Relaxed structures from a DFT study of interstitial H near the interface of amorphous SiO2 on amorphous InGaZnO4 (model 2)

They can include metastable forms and reference structures, such as a clean host or a free molecule. Learned potentials proposed many of the starting structures, and made any amorphous part.

A periodic cell (Ga40HIn40O300Si70Zn40, charge -1), relaxed in HSE06:
491
Lattice="11 11 0 -11 11 0 0 0 26.7144" pbc="T T T"
In -2.713 5.653 0.026
O 1.314 6.97 0.024
In -2.689 16.685 0.032
O -7.442 9.065 0.116
In -0.001 9.104 0.093
O 3.492 9.067 0.136
O -4.046 12.369 0.123
In 0.024 20.022 0.066
Zn 8.937 12.067 0.226
Zn -2.009 12.154 0.226
O 6.912 12.371 0.152
O -3.792 3.878 0.534
O -3.792 14.879 0.501
Zn -0.38 3.406 0.556
Zn -0.339 14.519 0.645
O -4.285 6.87 0.707
O 6.755 6.907 0.753
O 6.984 9.52 0.82
O -4.145 9.436 0.898
O 9.795 10.537 0.98
O -1.259 10.565 0.992
Zn 5.862 11.044 1
Zn -5.111 11.076 0.972
Ga -8.448 10.546 1.088
Ga 2.529 10.53 1.143
Zn 2.719 18.58 1.234
Zn 2.737 7.592 1.298
O -1.143 7.843 1.327
O -1.159 18.848 1.348
O -1.563 2.356 1.718
Zn 2.263 2.656 1.681
O 3.943 6.199 1.74
Zn -0.009 6.297 1.705
O 4.022 17.267 1.709
O 1.464 9.142 1.813
O -6.772 11.027 1.802
O 4.206 11.023 1.825
O -1.549 13.398 1.756
Zn 2.287 13.58 1.762
O 1.498 20.192 1.806
O 0.859 4.142 1.914
O -1.913 5.356 2.016
O 0.942 15.087 2.042
O -1.948 16.325 2.026
O -9.382 11.901 2.087
O 1.59 11.855 2.156
In -2.429 9.213 2.265
In 8.587 9.242 2.291
Zn -0.22 17.489 2.291
Zn -0.451 0.774 2.424
H 5.223 8.638 2.494
Zn -0.486 11.79 2.473
In -3.064 3.485 2.626
In -5.223 6.686 2.596
In 5.69 6.906 2.615
In -3.131 14.489 2.594
O 1.558 17.842 2.917
O 1.382 6.769 2.997
O 3.502 14.35 2.965
O 3.329 3.346 3.068
In 2.91 16.283 3.216
In 2.901 5.344 3.314
O -3.516 7.705 3.411
O -4.438 13.08 3.378
O 6.625 13.1 3.41
O 7.65 7.72 3.513
Ga 4.581 10.109 3.46
Ga -6.45 10.289 3.494
O -2.094 10.845 3.517
O 8.978 10.872 3.528
O -4.159 5.142 3.639
O -4.254 16.201 3.613
Ga 1.65 19.594 3.627
Ga -2.379 6.088 3.749
Ga 1.449 8.521 3.674
O -7.453 8.772 3.724
In 0.165 3.685 3.824
O -4.659 10.242 3.772
O 6.393 10.284 3.816
Ga -2.476 17.038 3.765
O 3.283 8.86 3.929
In 0.09 14.653 3.88
Zn 4.782 13.356 3.995
Zn -6.244 13.454 4.002
O 0.205 1.703 4.214
Zn 1.911 11.749 4.237
Zn -9.083 11.835 4.165
O 0.182 12.667 4.256
O -1.758 4.12 4.372
Ga -3.658 11.716 4.388
Ga 7.379 11.737 4.42
O -1.87 15.053 4.362
O 4.48 17.291 4.422
O -0.821 17.599 4.365
O 4.418 6.356 4.482
O 3.866 11.581 4.459
O -7.171 11.66 4.49
O 0.77 9.989 4.621
O 0.937 21.03 4.593
O -1.091 6.909 4.691
O 1.554 4.682 5.129
Zn -4.104 8.714 5.107
Zn 6.922 8.753 5.105
Zn 10.108 11.16 5.14
O 1.586 15.668 5.09
Zn -0.943 11.112 5.155
Ga -5.243 16.223 5.292
Ga 5.791 16.162 5.298
Ga -7.264 7.749 5.457
Ga 3.636 7.809 5.518
O 4.597 14.685 5.549
O 1.797 18.81 5.534
O 1.682 7.778 5.626
O -2.41 12.365 5.626
O 8.64 12.396 5.641
O -6.429 14.737 5.559
O -5.971 9.058 5.97
O 5.049 9.059 5.96
O -4.369 6.752 6.15
O 6.645 6.77 6.149
O -2.728 9.623 6.139
O 8.341 9.622 6.127
Ga 2.819 14.641 6.125
In 0.285 17.356 6.106
Ga 2.796 3.67 6.16
In 0.182 6.375 6.192
O -4.875 12.023 6.257
O 6.172 12.007 6.276
O 2.395 12.834 6.291
In -1.948 3.286 6.391
O -3.925 4.247 6.397
O -8.562 12.852 6.367
In -2.002 14.264 6.373
O -3.955 15.265 6.39
Ga 1.107 20.515 6.446
Ga 1.051 9.495 6.477
In -6.737 11.146 6.526
In 4.306 11.097 6.482
O -10.973 11.018 6.899
O -0.009 11.014 6.934
O 3.94 17.738 7.045
O 3.912 6.801 7.091
O -1.451 16.336 7.086
O -1.465 5.296 7.21
O 2.689 9.889 7.238
Ga -3.272 5.819 7.328
O -8.306 9.917 7.275
Zn -3.191 11.407 7.27
Zn 7.861 11.413 7.276
Zn -4.856 13.747 7.26
Zn 6.179 13.722 7.272
O -0.136 14.048 7.342
Ga -3.263 16.823 7.316
Ga 0.917 1.524 7.418
O -0.101 3.043 7.395
Ga 0.893 12.531 7.381
O -0.114 19.362 7.444
Zn -5.447 7.783 7.488
Zn 5.563 7.799 7.475
O -0.163 8.38 7.527
Ga -1.978 8.866 7.595
Ga -1.935 19.866 7.59
O 2.837 4.177 7.913
O 2.843 15.145 7.88
O -2.96 13.301 8.12
O 8.073 13.299 8.134
O 1.033 6.121 8.237
O 1.052 17.11 8.163
O -2.77 18.419 8.349
Ga 2.939 6.007 8.393
O -2.812 7.424 8.366
Ga 2.957 16.974 8.361
O -6.593 11.634 8.618
O 4.391 11.63 8.583
Zn -0.096 15.551 8.574
Zn -0.063 4.53 8.657
O -2.659 10.149 8.806
O 8.372 10.139 8.799
Zn -7.682 13.545 8.883
Zn 3.324 13.522 8.859
O -5.599 14.102 9.007
O 5.413 14.081 9.008
O -3.84 5.279 9.074
O -5.594 8.738 9.08
O 5.421 8.765 9.065
In 3.538 9.718 9.147
O -9.358 12.484 9.113
O 1.627 12.502 9.073
O -3.829 16.292 9.061
In -7.452 9.72 9.174
Ga 0.647 18.837 9.223
Ga 0.622 7.843 9.265
O 2.538 7.781 9.593
O 2.548 18.76 9.553
Ga -2.406 2.717 9.819
O 4.145 5.791 9.834
Ga -2.324 6.2 9.828
Ga -2.41 13.714 9.8
O 4.138 16.765 9.823
Ga -2.307 17.208 9.815
Ga -5.365 15.691 9.912
Ga 5.631 15.667 9.921
Zn -1.193 10.596 10.033
Zn 9.819 10.596 10.037
O 0.461 9.588 10.092
O -1.521 15.406 10.121
O 0.474 20.585 10.052
O -1.057 1.527 10.22
O -1.535 4.404 10.173
O -1.059 12.53 10.191
O -0.686 18.088 10.236
O -0.716 7.091 10.27
In -3.967 8.991 10.282
In 7.037 8.993 10.284
In -5.713 12.379 10.403
In 5.276 12.355 10.386
Ga 0.674 13.005 10.528
Ga 0.676 2.002 10.555
O 3.703 13.649 10.843
O 1.031 3.801 10.913
O -7.294 13.665 10.864
O 1.039 14.794 10.913
O 3.468 10.563 11.046
O -7.544 10.559 11.064
O -3.651 13.169 11.098
O 7.343 13.17 11.105
Ga 3.66 18.082 11.14
Ga 3.666 7.099 11.157
O -3.163 7.158 11.188
O -3.142 18.16 11.176
O -4.923 10.656 11.292
O 6.088 10.658 11.3
O -2.3 9.752 11.539
O 8.708 9.755 11.535
Ga 2.737 3.912 11.691
In -9.455 10.104 11.745
Ga 2.744 14.896 11.682
O -5.073 15.771 11.741
In 1.56 10.117 11.755
O 5.906 15.762 11.753
Zn -0.442 4.693 11.93
O -5.753 7.863 11.903
O 5.272 7.872 11.889
Zn -0.431 15.682 11.907
O 0.914 1.098 12.127
O 0.905 12.103 12.104
In -1.364 18.961 12.241
O 2.975 5.686 12.26
In -1.374 7.962 12.253
O 2.691 8.275 12.319
O 2.973 16.671 12.253
O 2.66 19.253 12.281
In -3.391 11.412 12.43
In 7.629 11.427 12.424
In -6.637 9.644 12.745
In 4.389 9.658 12.73
Zn -4.089 14.403 12.669
Zn 6.901 14.4 12.677
In -4.347 6.438 12.769
O -0.262 17.313 12.841
In -4.334 17.441 12.763
O -0.255 6.324 12.862
Zn 1.428 7.07 13.199
Zn 1.433 18.031 13.171
O 0.29 9.06 13.32
O 0.275 20.067 13.299
O 2.607 3.427 13.467
O -4.814 12.838 13.486
O 6.2 12.827 13.499
O 2.637 14.403 13.457
O -0.675 3.453 13.628
O -2.942 4.719 13.577
O -0.659 14.445 13.614
O -2.926 15.718 13.563
O -2.867 7.577 13.844
O -8.574 10.466 13.804
O 2.41 10.518 13.803
O -2.857 18.58 13.832
In 0.951 2.122 13.893
O -2.083 11.641 13.893
O 8.947 11.676 13.88
In 0.972 13.108 13.881
O -5.44 10.482 14.172
O 5.562 10.47 14.184
In 3.456 5.104 14.274
In 3.467 16.086 14.265
O -5.727 6.217 14.432
O 5.277 6.219 14.423
Si 1.121 9.865 14.492
Si 1.118 20.844 14.481
Si -1.84 4.075 14.598
Si -1.824 15.067 14.582
Si -5.4 11.989 14.743
Si 5.612 11.977 14.754
O -10.845 11.055 15.008
O 0.139 11.059 15.016
O 2.167 6.518 15.092
O 2.159 17.491 15.071
Si -1.495 10.93 15.176
Si 9.519 10.949 15.162
O 4.173 12.549 15.238
O -6.845 12.553 15.222
Si -2.857 8.074 15.379
O -1.996 9.424 15.399
O 8.989 9.453 15.368
O -2.677 13.984 15.439
Si -2.835 19.082 15.366
O -2.69 2.999 15.468
O -6.993 8.225 15.629
O 4.035 8.233 15.635
O 1.633 2.452 15.741
Si -5.715 7.237 15.722
Si 5.301 7.231 15.72
O 1.646 13.452 15.731
O 1.415 19.895 15.749
O -1.144 4.985 15.771
O 6.605 8.136 15.822
O -4.423 8.162 15.811
O 1.451 8.932 15.763
O -1.138 15.975 15.763
O -4.42 12.132 16.04
O 6.598 12.107 16.047
Si 2.501 18.751 16.043
Si 2.526 7.779 16.058
Si -7.84 13.416 16.13
Si 3.17 13.416 16.132
O 3.858 3.993 16.161
O 3.869 14.994 16.163
O -2.223 7.154 16.526
O -1.846 11.729 16.526
O 9.181 11.746 16.517
Si -3.028 12.819 16.49
Si 7.978 12.814 16.503
O -2.146 18.185 16.498
O -5.916 6.226 16.972
O 5.092 6.214 16.964
Si -1.603 5.794 17.098
Si -1.602 16.796 17.08
Si 4.648 4.738 17.425
Si 4.664 15.739 17.424
O 2.551 7.508 17.634
O 2.519 18.472 17.618
O -7.819 12.946 17.663
O 3.183 12.955 17.667
O -5.084 14.877 17.831
O 5.952 14.895 17.802
O -2.757 16.027 17.909
O -2.696 4.99 17.974
O -3.05 13.386 18
O 7.944 13.358 18.022
O -0.431 6.187 18.143
O -0.448 17.141 18.16
O 0.769 0.768 18.411
O 0.776 11.778 18.408
Si -3.602 3.78 18.521
Si -3.612 14.801 18.501
O 3.651 4.822 18.664
O 3.683 15.795 18.677
Si -8.958 12.752 18.782
Si 2.045 12.764 18.786
Si 2.591 7.908 19.196
O -1.097 9.769 19.247
Si 2.571 18.885 19.177
O -1.104 20.757 19.249
O 1.426 3.162 19.27
O 1.422 14.17 19.274
O -8.022 9.426 19.412
O 3.009 9.442 19.447
Si -0.117 11.047 19.559
Si 10.877 11.035 19.561
Si -0.128 6.541 19.7
Si -0.144 17.518 19.711
O 1.149 7.516 19.781
O 1.137 18.491 19.779
O -8.078 12.047 19.949
O 3.662 7.036 20.012
O 2.926 12.066 19.955
O 3.658 18.028 19.988
O -3.7 3.798 20.123
O -3.662 14.83 20.106
Si 3.805 5.446 20.157
Si 3.806 16.441 20.162
O -1.062 1.114 20.341
O -1.053 12.126 20.342
O -1.285 7.423 20.427
O -1.301 18.412 20.424
O 0.136 5.134 20.475
Si -8.419 10.571 20.496
Si 2.588 10.594 20.514
O 0.122 16.119 20.501
Si -1.675 8.986 20.59
O -10.015 10.498 20.626
O 0.991 10.508 20.623
Si -1.69 19.975 20.589
Si 1.269 3.983 20.654
Si 1.266 14.978 20.667
O -5.742 16.233 20.749
O 5.247 16.24 20.787
O 7.721 9.037 20.948
O 2.655 4.739 21.032
O -3.262 9.043 20.952
O 2.648 15.747 21.033
Si -4.502 15.424 21.355
Si 6.482 15.412 21.378
O 0.985 2.874 21.791
O -1.145 9.976 21.818
O 9.841 9.965 21.817
Si -1.581 11.584 21.784
Si 9.407 11.573 21.782
O 1.006 13.858 21.799
O -7.749 10.412 21.924
O -3.2 11.521 21.89
O 7.789 11.511 21.893
O 3.232 10.457 21.956
O -3.604 5.431 22.194
Si -3.707 9.99 22.223
Si 7.273 9.982 22.22
O -5.118 14.231 22.244
O -3.609 16.442 22.192
O -5.293 9.829 22.32
O 5.684 9.846 22.318
O 5.866 14.225 22.277
O -0.962 1.514 22.922
O -0.948 12.517 22.93
Si -6.561 10.561 22.982
Si 4.425 10.565 23.014
Si 0.456 2.261 23.179
Si 0.472 13.261 23.194
O -2.18 7.386 23.344
O -6.105 12.065 23.318
O -2.163 18.367 23.33
O -1.348 4.996 23.388
O 4.881 12.062 23.391
O -1.353 15.968 23.39
Si -2.725 5.859 23.475
Si -2.721 16.845 23.478
Si -5.684 13.586 23.589
Si 5.299 13.593 23.631
O -3.09 9.719 23.706
O 7.884 9.689 23.699
O -9.625 12.202 24.004
O 1.372 12.207 24.047
O 0.461 3.468 24.235
O -7.046 14.296 24.159
O 3.939 14.318 24.188
O 0.485 14.478 24.236
O 3.898 9.836 24.339
O -7.085 9.883 24.334
O 0.952 16.997 24.299
O 0.958 5.986 24.353
Si -2.091 8.626 24.383
Si -2.094 19.61 24.366
Si -0.22 4.887 24.51
Si -0.215 15.89 24.508
O -4.547 13.759 24.736
O -3.475 5.591 24.845
O 6.441 13.774 24.77
O -3.47 16.576 24.848
O 3.249 18.333 24.794
O -0.667 20.117 24.837
O 3.211 7.31 24.9
O -0.649 9.1 24.852
O -5.384 8.324 25.443
Si -6.969 8.647 25.357
Si 4.014 8.636 25.401
Si 2.084 17.369 25.394
Si 2.08 6.301 25.477
O 5.598 8.333 25.512
Si 1.186 1.23 25.631
Si 1.185 12.279 25.674
Si -7.532 14.446 25.69
Si 3.452 14.502 25.717
O -2.806 19.077 25.746
O -2.813 8.128 25.772
O 2.803 4.889 25.91
O 2.784 15.956 25.903
O -0.811 4.893 26.041
O -0.796 15.906 26.036
O -0.247 1.766 26.143
O -9.451 10.782 26.232
O -0.235 12.84 26.193
O -8.65 13.334 26.225
O 1.519 10.823 26.287
O 2.351 13.374 26.261
Si -4.65 13.823 26.356
Si 6.329 13.832 26.392
Si -4.227 8.223 26.535
Si 6.809 8.239 26.553
O -6.255 14.072 26.648
O 1.353 18.146 26.598
O 4.735 14.141 26.671
